Relaxed surfaces of Cs3TaO4 (P213)

Miller indices refer to the conventional cell with roughly a = 9.3 Å. A slab's termination, or an adsorbate's site, needn't be the most stable one. Unless it was free, the lattice is the bulk crystal's, which may come from another functional.

A (110) slab (24 Cs, 32 O and 8 Ta atoms), relaxed in r2SCAN+rVV10 with the first 26 atoms held:
64
Lattice="9.1943 0 0 0 13.0028 0 0 0 28.9377" pbc="T T F"
Cs 6.623 0 12.458
Cs 2.215 6.501 12.726
Ta 4.717 9.752 12.675
Cs 2.382 0.118 12.843
Ta 4.478 3.082 12.843
O 5.541 4.585 12.843
Cs 7.168 6.887 12.843
Cs 0.234 10.083 12.843
O 2.687 3.547 13.036
O 6.507 9.944 13.14
Cs 8.96 3.251 13.174
O 4.943 1.952 14.246
O 3.654 9.752 14.178
O 0.346 7.8 14.691
O 8.251 0 14.76
Cs 4.363 6.501 15.763
O 1.91 12.81 15.798
O 7.284 6.205 15.902
Cs 2.571 2.865 16.094
O 0.944 5.167 16.094
Ta 9.075 6.67 16.094
Cs 6.979 9.634 16.094
Cs 4.831 12.672 16.094
Cs 6.813 3.251 16.212
Ta 0.119 0 16.263
Cs 2.026 9.752 16.48
O 1.43 0.639 8.628
O 7.631 6.593 8.859
O 7.513 0.095 9.043
O 1.664 6.339 8.991
Cs 4.377 0.034 9.208
Cs 2.38 9.426 9.572
Ta 0.055 0.067 9.713
Cs 7.139 3.09 9.712
Cs 4.808 6.184 9.688
Cs 7.217 9.774 9.668
Cs 2.041 3.255 9.841
Ta 0.013 6.478 9.829
O 0.413 11.353 10.34
O 0.112 8.02 10.864
O 9.058 5.021 10.98
O 0.048 1.277 11.137
O 4.68 2.196 11.208
O 4.253 11.158 11.541
O 4.499 8.178 11.693
O 9.096 1.574 17.245
O 8.85 11.597 17.397
O 0.083 7.556 17.73
O 4.645 8.476 17.801
O 4.46 4.731 17.958
O 4.71 1.732 18.074
O 5.01 11.402 18.598
Ta 4.611 3.274 19.109
Cs 6.638 6.497 19.097
Cs 2.542 6.662 19.226
Ta 4.652 9.685 19.224
Cs 0.211 3.568 19.25
Cs 2.62 12.98 19.269
Cs 6.977 0.327 19.366
Cs 8.974 9.718 19.73
O 6.262 3.413 19.947
O 2.915 9.658 19.894
O 3.034 3.159 20.079
O 6.028 9.113 20.31

A (221) slab (48 Cs, 64 O and 16 Ta atoms), relaxed in r2SCAN+rVV10 with the first 58 atoms held:
128
Lattice="13.0028 0 0 6.5014 19.5041 0 0 0 30.7954" pbc="T T F"
O 11.051 0.942 13.083
Ta 12.834 15.057 13.137
O 10.858 10.353 13.23
Cs 2.92 5.638 13.255
Cs 9.752 5.087 13.411
O 14.851 9.859 13.37
Ta 6.501 15.226 13.376
O 14.337 16.059 13.492
O 6.694 17.07 13.534
O 4.846 10.051 13.642
Cs 6.501 7.546 13.805
Cs 12.885 7.663 13.971
Cs 16.639 17.594 14.034
O 17.909 14.732 14.196
Cs 9.752 16.951 14.216
O 9.456 7.887 14.254
O 7.904 14.411 14.286
Cs 13.003 19.394 14.32
Ta 16.253 9.921 14.59
O 13.003 3.889 14.669
Ta 9.921 9.64 14.67
O 11.896 14.708 14.706
Cs 0.331 0.221 14.787
O 5.203 5.128 15.035
O 8.418 10.642 15.024
Cs 13.003 11.791 15.021
O 6.798 2.597 15.424
Cs 3.368 2.246 15.503
Cs 9.752 2.05 15.559
O 16.061 11.454 15.626
Cs 6.116 12.176 15.567
O 3.251 8.418 15.653
O 11.051 9.61 16.147
Ta 6.333 4.222 16.202
Cs 15.923 14.307 16.32
O 10.858 19.022 16.295
Ta 13.003 4.391 16.441
O 14.851 18.528 16.435
Cs 9.752 13.755 16.476
O 7.836 5.224 16.556
O 13.195 6.234 16.599
O 17.849 18.72 16.707
Cs 6.501 16.214 16.87
Cs 12.885 16.332 17.036
Cs 10.138 6.758 17.099
O 11.408 3.896 17.26
Cs 3.251 6.116 17.281
O 9.456 16.555 17.319
O 1.403 3.575 17.351
Cs 6.501 8.558 17.384
O 13.003 12.558 17.734
Ta 9.921 18.308 17.734
Ta 16.253 18.589 17.655
O 5.395 3.872 17.77
Cs 13.334 8.889 17.852
Cs 6.501 0.955 18.086
O 5.203 13.796 18.099
O 8.418 19.31 18.089
Cs 12.955 2.29 8.361
O 6.398 5.776 8.858
O 12.564 5.035 9.056
Cs 9.463 4.392 9.431
Cs 3.56 4.509 9.487
O 12.481 8.15 9.708
O 10.948 1.207 10.113
Ta 12.91 6.432 10.235
O 2.038 1.394 10.272
Ta 6.511 6.704 10.424
O 6.574 8.578 10.374
Cs 12.938 18.137 10.536
O 14.692 6.379 10.781
Cs 3.401 8.672 10.824
Cs 9.84 8.354 11.028
Cs 6.653 18.615 11.023
Cs 12.99 10.69 11.227
O 4.948 0.885 11.38
O 8.002 6.109 11.369
O 4.999 6.259 11.42
Ta 9.891 1.144 11.649
Ta 3.179 1.274 11.747
O 11.834 6.119 11.725
O 6.476 14.554 11.67
Cs 6.777 11.005 11.822
O 15.199 19.243 11.785
O 9.043 2.779 11.869
Cs 12.985 3.207 11.949
O 11.635 15.947 12.054
Cs 16.228 13.612 12.207
Cs 6.264 3.414 12.329
Cs 9.83 13.396 12.335
O 13.316 13.414 12.402
O 3.178 2.928 12.592
O 2.479 0.053 12.954
Cs 9.681 10.653 18.41
Cs 16.374 10.792 18.391
O 6.579 11.135 18.545
Cs 12.607 1.246 18.551
O 9.492 0.621 18.681
O 16.09 17.059 18.703
Cs 9.342 3.642 19.109
O 11.138 18.25 19.165
Ta 6.313 12.815 19.257
Cs 3.173 2.933 19.437
O 4.464 8.054 19.437
O 8.218 7.82 19.505
Ta 13.001 12.992 19.521
O 8 13.549 19.51
O 11.207 8.156 19.686
O 13.133 14.849 19.712
Cs 6.264 5.643 19.992
Cs 12.942 5.758 20.045
Cs 10.091 15.433 20.041
O 11.419 12.391 20.315
Cs 16.331 14.702 20.269
O 14.594 8.291 20.404
O 14.458 12.183 20.358
Cs 13.696 17.538 20.437
Ta 9.685 7.678 20.638
O 3.15 5.687 20.687
Ta 3.255 7.548 20.764
O 5.444 12.539 20.881
O 9.887 5.895 21.088
Cs 6.437 9.456 21.23
Cs 12.537 9.844 21.664
O 9.478 8.99 21.947
Cs 9.118 11.994 21.874
O 3.946 8.311 22.295
Cs 16.256 11.128 22.308

A (100) slab (24 Cs, 32 O and 8 Ta atoms), relaxed in r2SCAN+rVV10 with the first 36 atoms held:
64
Lattice="9.1943 0 0 0 9.1943 0 0 0 34.6024" pbc="T T F"
Cs 7.168 2.571 12.431
Cs 2.215 2.215 12.621
Cs 6.979 6.813 12.787
Cs 2.026 7.168 12.977
O 0.346 4.524 13.092
O 5.541 0.944 14.059
O 4.671 7.284 14.657
Cs 4.363 4.363 14.769
O 2.687 0.346 14.929
Ta 9.075 4.717 14.883
O 7.284 4.251 15.076
Ta 4.478 9.075 15.122
Cs 8.96 0.234 15.237
O 0.074 6.507 15.348
O 0.944 3.654 15.946
O 4.943 0.074 16.913
Cs 6.623 6.623 17.028
Cs 2.382 6.979 17.218
Cs 6.813 2.382 17.384
Cs 2.571 2.026 17.574
O 4.251 4.671 17.69
O 8.251 8.251 18.656
O 9.121 1.91 19.254
Cs 0.234 4.831 19.366
Ta 4.717 4.478 19.48
O 1.91 8.849 19.526
Ta 0.119 0.119 19.719
O 6.507 4.943 19.673
Cs 4.831 8.96 19.834
O 4.524 2.687 19.946
O 3.654 5.541 20.543
O 8.849 9.121 21.51
Cs 7.168 2.571 21.626
Cs 2.215 2.215 21.815
Cs 6.979 6.813 21.982
Cs 2.026 7.168 22.171
Cs 2.406 1.898 8.4
Cs 6.761 1.946 8.512
O 3.259 4.687 9.06
O 6.288 4.584 9.754
Cs 4.49 7.736 9.911
O 7.54 8.501 9.887
O 0.047 1.797 9.953
Cs 0.296 5.197 10.016
O 1.461 8.302 10.008
Ta 4.553 4.186 10.287
O 4.439 2.32 10.376
Ta 9.123 0.019 10.53
O 4.213 5.036 11.903
O 9.058 9.189 12.381
O 0.136 4.591 22.221
O 4.981 0.439 22.699
Ta 0.072 4.616 24.072
O 4.755 6.917 24.226
Ta 4.641 8.784 24.315
Cs 8.898 0.6 24.586
O 7.733 3.705 24.594
O 9.148 6.395 24.649
Cs 4.705 3.138 24.692
O 1.655 3.904 24.715
O 2.906 9.181 24.848
O 5.936 0.089 25.542
Cs 2.433 6.543 26.09
Cs 6.788 6.495 26.203

A (100) slab (24 Cs, 32 O and 8 Ta atoms), relaxed in r2SCAN+rVV10 with the first 38 atoms held:
64
Lattice="9.1943 0 0 0 9.1943 0 0 0 35.3141" pbc="T T F"
O 4.943 0.074 12.672
Cs 6.623 6.623 12.787
Cs 2.382 6.979 12.977
Cs 6.813 2.382 13.143
Cs 2.571 2.026 13.333
O 4.251 4.671 13.448
O 8.251 8.251 14.415
O 9.121 1.91 15.013
Cs 0.234 4.831 15.125
Ta 4.717 4.478 15.239
O 1.91 8.849 15.285
O 6.507 4.943 15.432
Ta 0.119 0.119 15.478
Cs 4.831 8.96 15.592
O 4.524 2.687 15.704
O 3.654 5.541 16.302
O 8.849 9.121 17.269
Cs 7.168 2.571 17.384
Cs 2.215 2.215 17.574
Cs 6.979 6.813 17.74
Cs 2.026 7.168 17.93
O 0.346 4.524 18.045
O 5.541 0.944 19.012
O 4.671 7.284 19.61
Cs 4.363 4.363 19.722
Ta 9.075 4.717 19.836
O 2.687 0.346 19.882
O 7.284 4.251 20.029
Ta 4.478 9.075 20.075
Cs 8.96 0.234 20.19
O 0.074 6.507 20.301
O 0.944 3.654 20.899
O 4.943 0.074 21.866
Cs 6.623 6.623 21.982
Cs 2.382 6.979 22.171
Cs 6.813 2.382 22.337
Cs 2.571 2.026 22.527
O 4.251 4.671 22.643
Cs 6.977 2.065 8.769
Cs 2.045 1.75 8.913
O 1.414 4.572 9.567
O 7.551 4.713 9.945
O 6.206 8.587 10.028
Cs 9.022 7.744 10.143
O 4.557 1.89 10.28
Cs 4.307 4.976 10.283
O 3.104 8.449 10.415
Ta 9.175 4.193 10.676
Ta 4.702 0.11 10.835
O 9.128 2.331 10.835
O 0.172 5.131 12.269
O 9.023 0.534 23.045
Ta 4.493 4.707 24.479
O 0.066 6.928 24.479
Ta 0.019 8.79 24.638
O 6.09 3.852 24.899
Cs 4.888 0.379 25.031
O 4.637 6.487 25.034
Cs 0.172 3.146 25.172
O 2.988 3.989 25.286
O 1.643 0.116 25.369
O 7.78 9.169 25.748
Cs 7.149 6.347 26.401
Cs 2.218 6.662 26.545

A (100) slab (36 Cs, 48 O and 12 Ta atoms), relaxed in r2SCAN+rVV10 with the first 38 atoms held:
96
Lattice="9.1943 0 0 0 9.1943 0 0 0 44.5084" pbc="T T F"
O 8.849 9.121 17.269
Cs 7.168 2.571 17.384
Cs 2.215 2.215 17.574
Cs 6.979 6.813 17.74
Cs 2.026 7.168 17.93
O 0.346 4.524 18.045
O 5.541 0.944 19.012
O 4.671 7.284 19.61
Cs 4.363 4.363 19.722
Ta 9.075 4.717 19.836
O 2.687 0.346 19.882
O 7.284 4.251 20.029
Ta 4.478 9.075 20.075
Cs 8.96 0.234 20.19
O 0.074 6.507 20.301
O 0.944 3.654 20.899
O 4.943 0.074 21.866
Cs 6.623 6.623 21.982
Cs 2.382 6.979 22.171
Cs 6.813 2.382 22.337
Cs 2.571 2.026 22.527
O 4.251 4.671 22.643
O 8.251 8.251 23.609
O 9.121 1.91 24.207
Cs 0.234 4.831 24.319
Ta 4.717 4.478 24.433
O 1.91 8.849 24.479
O 6.507 4.943 24.626
Ta 0.119 0.119 24.672
Cs 4.831 8.96 24.787
O 4.524 2.687 24.899
O 3.654 5.541 25.496
O 8.849 9.121 26.463
Cs 7.168 2.571 26.579
Cs 2.215 2.215 26.768
Cs 6.979 6.813 26.935
Cs 2.026 7.168 27.124
O 0.346 4.524 27.24
Cs 2.18 1.697 8.767
Cs 6.962 1.891 8.899
O 1.314 4.493 9.356
Cs 0.159 7.589 10.133
O 7.539 4.493 10.232
O 6.244 8.469 10.2
Cs 4.198 5.03 10.346
O 3.126 8.201 10.337
O 4.506 1.703 10.387
O 0.142 2.149 10.749
Ta 0.088 4.017 10.659
Ta 4.652 9.104 10.905
O 0.549 4.855 12.248
Cs 6.865 6.517 12.745
O 4.748 9.009 12.753
Cs 6.792 2.284 12.9
Cs 2.424 2.148 13.134
O 4.435 4.649 13.267
Cs 2.424 7.04 13.309
O 8.651 7.879 14.487
O 8.828 1.761 14.877
Ta 4.677 4.53 15.109
Cs 0.166 4.799 15.166
O 2 9.188 15.401
Ta 0.148 0.082 15.48
O 6.427 5.009 15.492
O 4.406 2.768 15.644
Cs 4.85 9.074 15.652
O 3.487 5.683 15.931
O 5.708 1.086 28.577
Cs 4.345 4.477 28.856
O 4.788 7.365 28.864
O 2.767 0.412 29.017
Ta 9.046 4.679 29.028
O 7.195 4.59 29.108
Cs 9.029 0.201 29.343
Ta 4.518 9.127 29.4
O 0.367 6.359 29.631
O 0.543 3.281 30.021
O 4.759 0.051 31.242
Cs 6.77 2.443 31.199
Cs 6.77 6.745 31.374
Cs 2.402 6.881 31.609
Cs 2.329 1.92 31.763
O 4.446 4.411 31.755
O 8.645 0.258 32.26
Ta 4.543 4.507 33.603
O 9.052 6.746 33.759
Ta 9.106 8.614 33.85
O 4.689 6.3 34.122
Cs 4.997 0.433 34.162
O 6.068 3.604 34.171
O 2.951 3.872 34.308
O 1.655 9.09 34.276
Cs 9.036 2.992 34.375
O 7.88 9.091 35.153
Cs 2.232 6.488 35.61
Cs 7.015 6.294 35.742

A (311) slab (48 Cs, 64 O and 16 Ta atoms), relaxed in r2SCAN+rVV10 with the first 55 atoms held:
128
Lattice="13.0028 0 0 6.5014 21.5626 0 0 0 29.2269" pbc="T T F"
O 8.349 15.729 12.3
Cs 9.752 10.316 12.391
O 11.347 15.671 12.628
O 17.36 16.176 12.553
Cs 12.617 0.116 12.72
Cs 3.636 10.898 12.72
O 5.203 5.337 12.881
O 9.752 13.092 12.882
Ta 6.333 3.87 13.059
Ta 16.422 14.651 13.059
Ta 9.752 14.905 13.203
Ta 13.003 3.819 13.347
O 1.403 2.598 13.408
O 11.408 2.888 13.572
Cs 6.501 7.912 13.734
Cs 9.752 18.48 13.835
O 5.395 2.509 13.913
Cs 12.885 7.876 13.935
Cs 16.371 18.658 13.935
O 7.836 4.323 14.02
O 14.919 15.104 14.02
O 4.549 13.58 14.078
O 6.798 18.962 14.129
Cs 13.003 11.961 14.2
O 9.456 7.833 14.293
Cs 3.251 0.581 14.482
O 13.003 20.407 14.516
Cs 9.421 1.08 14.764
O 13.195 5.003 14.768
Cs 6.832 11.861 14.764
Cs 6.501 15.914 14.835
O 9.56 15.248 15.021
O 14.851 9.848 15.072
Cs 3.251 4.435 15.164
O 10.858 10.295 15.325
O 4.846 9.79 15.401
Cs 10.138 5.017 15.493
Cs 12.617 15.798 15.493
O 3.251 7.212 15.654
O 18.205 21.019 15.653
Ta 9.921 8.77 15.831
Ta 6.333 19.552 15.831
Ta 3.251 9.025 15.975
Ta 13.003 19.501 16.119
O 14.406 18.28 16.18
O 11.408 18.57 16.344
Cs 13.003 2.031 16.507
Cs 16.253 12.6 16.607
Cs 6.384 1.996 16.707
Cs 9.87 12.777 16.707
O 18.398 18.191 16.686
O 11.051 7.7 16.85
O 8.418 9.223 16.792
O 7.836 20.005 16.792
O 13.299 13.081 16.901
Cs 6.415 21.096 8.302
Cs 6.724 1.596 8.706
Cs 3.381 10.339 8.77
O 13.842 8.91 9.1
O 9.317 0.345 9.322
Cs 12.665 6.285 9.295
O 6.28 10.968 9.341
O 8.608 19.891 9.329
O 4.351 0.507 9.693
Cs 16.549 16.783 9.898
O 17.843 19.735 10.152
O 14.96 19.099 10.405
Ta 16.172 20.493 10.471
Ta 9.813 20.724 10.466
O 7.879 8.541 10.639
Ta 13.111 9.493 10.707
Ta 6.462 9.73 10.687
O 4.82 8.868 10.844
O 12.459 11.222 10.829
Cs 12.937 13.902 10.874
Cs 6.792 13.421 11.041
Cs 9.711 2.656 11.228
Cs 3.244 2.805 11.197
O 11.807 8.244 11.176
Cs 7.071 18.06 11.229
O 6.849 3.174 11.407
O 10.885 19.54 11.41
O 15.913 13.793 11.503
O 13.036 4.701 11.717
Cs 9.472 6.564 11.675
Cs 3.047 6.908 11.711
O 2.32 0.038 11.759
O 14.428 9.299 11.983
Cs 6.485 0.155 12.082
Cs 13.033 17.9 12.098
O 16.161 21.231 12.179
O 6.676 10.726 12.261
Cs 6.801 5.865 16.79
Cs 16.154 16.192 16.858
O 3.013 2.073 17.224
Cs 13.2 5.952 17.436
O 9.727 1.533 17.546
Cs 12.896 10.036 17.499
Cs 9.659 16.726 17.455
O 13.181 20.751 17.477
O 5.937 14.877 17.637
O 3.051 9.341 17.829
Cs 16.122 20.366 17.967
O 8.29 4.053 18.236
Cs 6.278 10.087 18.228
O 11.426 3.882 18.297
O 4.815 4.253 18.32
Cs 10.206 20.889 18.31
Ta 9.799 3.027 18.624
Ta 13.086 13.728 18.623
Ta 3.406 3.09 18.724
O 11.515 14.729 18.683
O 7.78 12.711 18.806
Cs 3.525 6.695 18.982
Ta 6.266 13.762 19.07
O 14.671 14.595 19.085
Cs 6.369 17.476 19.132
O 1.985 4.194 19.237
O 4.771 12.672 19.362
O 12.837 12.248 19.716
O 3.993 1.944 20.032
Cs 15.525 11.097 20.047
O 9.774 2.549 20.402
Cs 6.717 3.028 20.536
O 6.436 14.905 20.516
Cs 9.941 13.257 20.589
Cs 12.72 3.239 20.751
Cs 16.501 14.761 21.101

A (210) slab (36 Cs, 48 O and 12 Ta atoms), relaxed in r2SCAN+rVV10 with the first 52 atoms held:
96
Lattice="9.1943 0 0 0 20.5592 0 0 0 31.2474" pbc="T T F"
O 4.943 10.66 12.432
Cs 2.215 15.457 12.428
Cs 6.979 5.028 12.503
Cs 7.168 15.785 12.662
O 4.251 20.245 12.779
Cs 2.026 5.018 12.906
O 1.91 8.135 13.226
O 0.074 2.601 13.375
Ta 4.717 18.557 13.408
Cs 4.831 7.91 13.463
Ta 0.119 8.17 13.728
Cs 0.234 18.817 13.672
O 4.671 3.567 13.76
O 6.507 18.592 13.91
Cs 6.623 1.15 14.23
O 8.849 6.482 14.356
Cs 2.571 10.942 14.474
Cs 2.382 1.14 14.633
Cs 6.813 11.27 14.707
O 0.346 16.067 14.704
O 3.654 18.081 14.834
O 9.121 9.387 15.122
O 0.944 13.125 15.202
O 7.284 14.171 15.347
Cs 4.363 14.496 15.31
Ta 4.478 3.952 15.57
Ta 9.075 14.552 15.677
Cs 8.96 4.007 15.938
O 2.687 4.332 15.9
O 5.541 5.378 16.046
O 4.524 9.116 16.126
O 8.251 0.422 16.414
O 4.943 2.436 16.544
Cs 2.215 7.233 16.54
Cs 6.979 17.364 16.614
Cs 7.168 7.562 16.774
O 4.251 12.021 16.891
Cs 2.026 17.353 17.018
O 1.91 20.47 17.337
Ta 4.717 10.333 17.519
O 0.074 14.936 17.487
Cs 4.831 20.245 17.575
Cs 0.234 10.593 17.784
Ta 0.119 20.506 17.84
O 4.671 15.902 17.872
O 6.507 10.368 18.022
Cs 6.623 13.485 18.342
O 8.849 18.818 18.468
Cs 2.571 2.718 18.586
Cs 2.382 13.475 18.745
Cs 6.813 3.047 18.819
O 0.346 7.843 18.815
Cs 1.962 13.357 8.747
O 7.673 16.985 8.784
O 1.593 16.171 8.868
Cs 5.271 15.478 9.498
Ta 9.114 16.255 9.676
O 5.011 12.405 9.862
O 8.685 14.526 10.236
Cs 2.433 19 10.324
Cs 7.22 19.442 10.503
Cs 1.759 9.287 10.652
O 1.384 3.099 10.82
O 7.485 2.399 11.038
Cs 7.814 11.862 10.97
Cs 4.31 2.119 11.168
O 0.122 17.328 11.184
O 2.407 11.982 11.303
O 0.44 0.257 11.5
Ta 4.258 12.153 11.527
Ta 0.044 2.079 11.592
O 4.524 17.363 11.985
O 8.352 8.703 12.249
O 4.679 13.667 12.502
O 0.082 4.836 18.746
O 3.755 9.8 18.999
O 9.121 1.14 19.262
Ta 8.856 6.35 19.721
Ta 4.642 16.424 19.656
O 5.038 18.246 19.748
O 7.004 6.522 19.944
O 4.72 1.175 20.063
Cs 8.907 16.385 20.079
O 2.888 16.104 20.209
Cs 3.217 6.641 20.277
O 5.982 15.404 20.427
Cs 6.356 9.216 20.595
Cs 2.623 19.62 20.744
Cs 7.03 20.063 20.923
O 4.088 3.977 21.011
O 0.414 6.099 21.385
Ta 4.517 2.248 21.572
Cs 0.674 3.025 21.749
O 6.19 2.332 22.38
O 3.076 1.519 22.464
Cs 6.559 5.147 22.5

A (210) slab (60 Cs, 80 O and 20 Ta atoms), relaxed in r2SCAN+rVV10 with the first 52 atoms held:
160
Lattice="9.1943 0 0 0 20.5592 0 0 0 39.471" pbc="T T F"
O 4.943 2.436 16.544
Cs 2.215 7.233 16.54
Cs 6.979 17.364 16.614
Cs 7.168 7.562 16.774
O 4.251 12.021 16.891
Cs 2.026 17.353 17.018
O 1.91 20.47 17.337
Ta 4.717 10.333 17.519
O 0.074 14.936 17.487
Cs 4.831 20.245 17.575
Cs 0.234 10.593 17.784
Ta 0.119 20.506 17.84
O 4.671 15.902 17.872
O 6.507 10.368 18.022
Cs 6.623 13.485 18.342
O 8.849 18.818 18.468
Cs 2.571 2.718 18.586
Cs 2.382 13.475 18.745
Cs 6.813 3.047 18.819
O 0.346 7.843 18.815
O 3.654 9.858 18.946
O 9.121 1.164 19.234
O 0.944 4.902 19.314
Cs 4.363 6.272 19.422
O 7.284 5.947 19.459
Ta 4.478 16.287 19.682
Ta 9.075 6.328 19.789
Cs 8.96 16.343 20.049
O 2.687 16.668 20.012
O 4.524 0.892 20.237
O 5.541 17.713 20.157
O 8.251 12.757 20.526
Cs 6.979 9.14 20.726
O 4.943 14.772 20.656
Cs 2.215 19.568 20.652
Cs 7.168 19.897 20.885
O 4.251 3.797 21.003
Cs 2.026 9.13 21.129
O 1.91 12.247 21.449
Ta 4.717 2.109 21.631
O 0.074 6.713 21.599
Cs 4.831 12.022 21.687
Cs 0.234 2.37 21.896
O 4.671 7.679 21.984
Ta 0.119 12.282 21.952
O 6.507 2.145 22.134
Cs 6.623 5.262 22.454
O 8.849 10.594 22.58
Cs 2.571 15.054 22.697
Cs 2.382 5.251 22.857
Cs 6.813 15.382 22.931
O 0.346 20.179 22.927
Cs 1.988 13.318 8.665
O 1.547 16.167 8.886
O 7.616 16.877 8.875
Cs 4.981 15.838 9.229
Ta 9.075 16.115 9.718
O 4.875 13.012 9.948
O 8.781 14.331 10.176
Cs 2.325 18.866 10.424
Cs 2.129 9.143 10.648
Cs 7.813 11.561 10.727
Cs 7.303 19.341 10.686
O 1.521 2.688 10.846
Cs 4.415 1.967 11.026
O 7.633 1.99 11.065
O 2.408 11.935 11.256
O 0.075 17.086 11.291
Ta 4.264 12.049 11.407
O 4.915 10.312 11.457
Ta 0.155 1.851 11.763
O 0.549 0.047 12.031
O 8.637 9.045 12.204
Cs 2.107 14.936 12.229
O 4.257 16.987 12.169
O 4.487 19.981 12.378
Cs 6.859 15.29 12.531
Cs 7.051 4.664 12.585
Cs 2.053 4.895 12.804
O 4.763 12.916 12.974
O 2.058 8.046 13.288
Ta 4.729 18.387 13.307
O 0.079 2.718 13.419
Cs 5.094 8.118 13.447
Ta 0.228 8.196 13.649
O 4.598 3.313 13.658
O 6.531 18.225 13.733
Cs 0.3 18.34 13.841
O 8.769 6.487 13.983
Cs 6.709 0.933 14.141
Cs 2.484 0.838 14.538
Cs 2.52 11.052 14.464
Cs 6.969 11.421 14.694
O 0.917 15.555 14.712
O 3.729 18.462 14.864
O 9.18 9.201 15.187
O 7.292 14.453 15.285
Cs 4.238 14.6 15.317
Ta 4.561 3.876 15.438
O 5.847 5.188 15.641
O 0.467 12.635 15.595
Ta 9.097 14.388 15.733
O 2.842 4.479 15.824
Cs 9.025 4.069 15.935
O 4.536 9.117 16.115
O 8.211 0.403 16.437
O 3.613 1.653 23.034
O 9.133 13.498 23.356
Cs 4.428 18.546 23.536
O 7.44 18.136 23.647
Ta 4.5 8.227 23.738
O 1.25 17.427 23.83
O 5.064 9.98 23.876
Ta 9.158 18.739 24.034
Cs 8.835 8.015 24.154
O 2.695 8.162 24.186
O 4.583 13.414 24.284
O 8.326 4.153 24.607
O 5.514 7.06 24.759
Cs 2.371 11.194 24.777
Cs 7.081 1.218 24.933
Cs 7.117 11.563 25.007
Cs 2.112 1.123 25.331
O 4.172 16.128 25.488
Cs 4.897 4.276 25.63
O 1.934 4.39 25.739
Ta 4.825 14.419 25.822
O 0 19.302 25.813
Cs 0.496 14.497 26.024
O 4.676 19.897 26.052
Ta 0.132 4.228 26.164
O 6.655 14.569 26.183
O 0.166 9.699 26.497
Cs 6.65 17.721 26.667
Cs 2.262 7.325 26.94
Cs 2.454 17.951 26.887
O 9.084 2.634 27.093
Cs 6.704 7.679 27.243
O 8.854 5.629 27.302
O 4.04 13.571 27.267
O 5.146 2.009 27.44
Ta 4.752 0.205 27.708
O 0.318 12.303 28.014
Ta 8.861 10.566 28.064
O 4.673 5.529 28.18
O 7.005 10.68 28.215
O 3.036 0.066 28.406
Cs 9.012 0.089 28.445
O 6.118 19.927 28.625
Cs 3.216 11.054 28.744
Cs 2.706 3.274 28.785
Cs 6.726 13.472 28.823
Cs 6.922 3.749 29.047
O 4.184 8.285 29.295
O 0.278 9.603 29.523
Ta 4.478 6.501 29.753
Cs 0.383 6.777 30.242
O 3.018 5.738 30.596
O 6.145 6.448 30.585
Cs 6.585 9.297 30.806

A (111) slab (24 Cs, 32 O and 8 Ta atoms), relaxed in r2SCAN+rVV10 with the first 28 atoms held:
64
Lattice="13.0028 0 0 6.5014 11.2607 0 0 0 27.537" pbc="T T F"
O 14.337 4.524 11.794
O 9.752 7.843 11.794
O 14.919 10.154 11.794
Cs 0 0 12.104
O 7.904 2.721 12.11
O 4.906 3.055 12.11
O 6.694 5.484 12.11
O 11.896 2.893 12.594
O 17.552 8.856 12.594
O 9.56 10.772 12.594
Cs 6.116 0.223 12.734
Cs 9.752 5.185 12.734
Cs 3.636 5.853 12.734
Cs 13.003 7.507 13.498
Cs 9.752 1.495 14.039
Cs 2.92 2.068 14.039
Cs 6.832 7.698 14.039
O 0 0 14.923
Cs 6.501 3.754 15.087
Cs 12.885 3.821 15.279
O 14.851 6.098 15.298
O 10.858 6.611 15.298
Cs 16.253 9.248 15.279
Cs 9.87 9.452 15.279
O 13.299 9.812 15.298
O 5.203 1.092 15.612
O 9.456 3.96 15.612
O 4.846 6.209 15.612
Cs 0 0 8.347
O 6.501 3.754 9.626
Cs 13.003 7.507 9.712
Cs 9.502 1.851 9.877
Cs 3.353 2.106 9.877
Cs 6.649 7.304 9.877
O 13.343 2.268 10.006
O 8.295 9.832 10.006
O 17.37 10.421 10.006
O 11.701 4.875 10.389
O 15.933 7.696 10.389
O 11.374 9.95 10.389
Ta 12.836 3.652 11.151
Ta 16.425 9.29 11.151
Ta 9.747 9.579 11.151
Ta 6.501 3.754 11.441
Ta 9.937 5.542 16.479
Ta 16.238 5.835 16.479
Ta 12.834 11.145 16.479
Ta 0 0 16.763
O 7.907 0.607 17.148
O 3.073 4.109 17.148
O 8.523 6.545 17.148
Cs 13.003 7.507 17.179
O 13.196 1.741 17.418
O 7.912 10.222 17.418
O 17.899 10.558 17.418
Cs 3.331 1.401 17.912
Cs 10.123 2.184 17.912
O 11.149 5.145 17.852
O 15.975 7.083 17.852
Cs 6.049 7.675 17.912
O 11.884 10.294 17.852
Cs 13.7 4.105 18.866
Cs 9.708 8.604 18.866
Cs 15.6 9.812 18.866
